Relaxed structures: Fm-3m Rb2O(111) on R-3m KLaS2(0001)

3 cells of Rb2O(111) on 4 of KLaS2(0001), with [11-2] along [1-210]; the film is strained by +4.0% and +4.0% in the plane and −4.7% along its normal. The learned potential PET-MAD placed the film on the substrate, for up to three pairs of terminations. DFT then relaxed up to 6 Å on each side of the interface, with the rest of the substrate held and the rest of the film rigid, and the same atoms of each slab alone.

The interface (12 K, 12 La, 15 O, 30 Rb and 24 S atoms), relaxed in r2SCAN+rVV10:
93
Lattice="-8.5438 0 0 4.2719 -7.3992 0 0 0 53.76" pbc="T T F"
K -2.17 -3.719 7.188
K -4.306 -0.02 7.188
S -0.037 -4.953 8.924
S -2.173 -1.253 8.924
S -4.249 -4.918 8.998
S -6.385 -1.219 8.998
La -2.157 -6.176 10.546
La 2.153 -6.157 10.45
La -4.293 -2.477 10.546
La 0.017 -2.457 10.45
S 0.026 -7.382 12.043
S -2.11 -3.683 12.043
S 2.108 -3.716 12.038
S -0.028 -0.016 12.038
K -4.272 -4.933 14.093
K 0 -4.933 14.093
K -6.408 -1.233 14.093
K -2.136 -1.233 14.093
S -2.136 -6.166 16.187
S 2.136 -6.166 16.187
S -4.272 -2.466 16.187
S 0 -2.466 16.187
La -2.136 -3.7 17.724
La 2.136 -3.7 17.724
La -4.272 0 17.724
La 0 0 17.724
S -4.272 -4.933 19.262
S 0 -4.933 19.262
S -6.408 -1.233 19.262
S -2.136 -1.233 19.262
K -2.136 -6.166 21.355
K 2.136 -6.166 21.355
K -4.272 -2.466 21.355
K 0 -2.466 21.355
S -6.397 -3.698 23.442
S -2.149 -3.702 23.447
S -4.268 0 23.442
S -8.533 -0.002 23.455
La -4.282 -4.934 24.993
La 0.005 -4.923 24.968
La -6.395 -1.242 24.983
La -2.134 -1.234 24.978
S -2.125 -6.158 26.52
S 2.083 -6.163 26.524
S -4.244 -2.498 26.546
S 0.025 -2.445 26.503
K -1.875 -3.733 28.561
K -4.442 -0.158 28.561
Rb -4.346 -7.211 28.681
Rb -6.378 -3.673 29.078
O -4.837 -5.621 30.761
O -0.626 -3.895 30.769
O -5.355 -1.009 30.764
Rb -2.205 -6.016 31.401
Rb -3.741 -3.153 31.437
Rb 1.052 -6.034 31.455
Rb 0.582 -1.546 31.526
Rb -4.971 -5.975 33.495
Rb -0.77 -3.636 33.536
Rb -5.045 -1.054 33.527
O 0.683 -6.027 34.367
O -3.588 -3.561 34.367
O -7.86 -1.094 34.367
Rb -2.166 -6.026 35.273
Rb -6.438 -3.56 35.273
Rb -2.166 -1.093 35.273
Rb 0.683 -6.024 37.148
Rb -3.589 -3.558 37.148
Rb -7.861 -1.091 37.148
O -2.164 -6.027 38.056
O -6.436 -3.561 38.056
O -2.164 -1.094 38.056
Rb -5.014 -6.026 38.962
Rb -0.742 -3.56 38.962
Rb -5.013 -1.093 38.962
Rb -2.165 -6.024 40.837
Rb -6.437 -3.558 40.837
Rb -2.165 -1.091 40.837
O -5.012 -6.027 41.744
O -0.74 -3.561 41.744
O -5.012 -1.094 41.744
Rb 0.68 -6.026 42.648
Rb -3.592 -3.559 42.648
Rb -7.864 -1.093 42.648
Rb -5.015 -6.022 44.551
Rb -0.743 -3.556 44.551
Rb -5.015 -1.089 44.551
O 0.672 -6.02 45.443
O -3.6 -3.553 45.443
O -7.872 -1.087 45.443
Rb -2.17 -6.03 46.534
Rb -6.441 -3.564 46.534
Rb -2.17 -1.097 46.534

The strained slab of Fm-3m Rb2O(111) alone (15 O and 30 Rb atoms), relaxed in r2SCAN+rVV10:
45
Lattice="-8.5438 0 0 4.2719 -7.3992 0 0 0 30.24" pbc="T T F"
Rb -2.159 -6.028 6.726
Rb -6.431 -3.562 6.726
Rb -2.159 -1.095 6.726
O -5.008 -6.03 7.753
O -0.737 -3.563 7.753
O -5.008 -1.097 7.753
Rb 0.688 -6.029 8.636
Rb -3.584 -3.562 8.636
Rb -7.856 -1.096 8.636
Rb -5.008 -6.027 10.53
Rb -0.736 -3.561 10.53
Rb -5.008 -1.094 10.53
O 0.689 -6.027 11.431
O -3.582 -3.56 11.431
O -7.854 -1.094 11.431
Rb -2.16 -6.026 12.336
Rb -6.431 -3.559 12.336
Rb -2.16 -1.093 12.336
Rb 0.689 -6.024 14.211
Rb -3.583 -3.557 14.211
Rb -7.855 -1.091 14.211
O -2.158 -6.027 15.119
O -6.43 -3.56 15.119
O -2.158 -1.094 15.119
Rb -5.008 -6.026 16.025
Rb -0.736 -3.559 16.025
Rb -5.008 -1.093 16.025
Rb -2.159 -6.024 17.9
Rb -6.431 -3.557 17.9
Rb -2.159 -1.091 17.9
O -5.006 -6.027 18.808
O -0.734 -3.56 18.808
O -5.006 -1.094 18.808
Rb 0.686 -6.025 19.711
Rb -3.586 -3.559 19.711
Rb -7.858 -1.093 19.711
Rb -5.009 -6.022 21.614
Rb -0.737 -3.555 21.614
Rb -5.009 -1.089 21.614
O 0.678 -6.019 22.506
O -3.594 -3.553 22.506
O -7.866 -1.087 22.506
Rb -2.164 -6.03 23.597
Rb -6.436 -3.563 23.597
Rb -2.164 -1.097 23.597
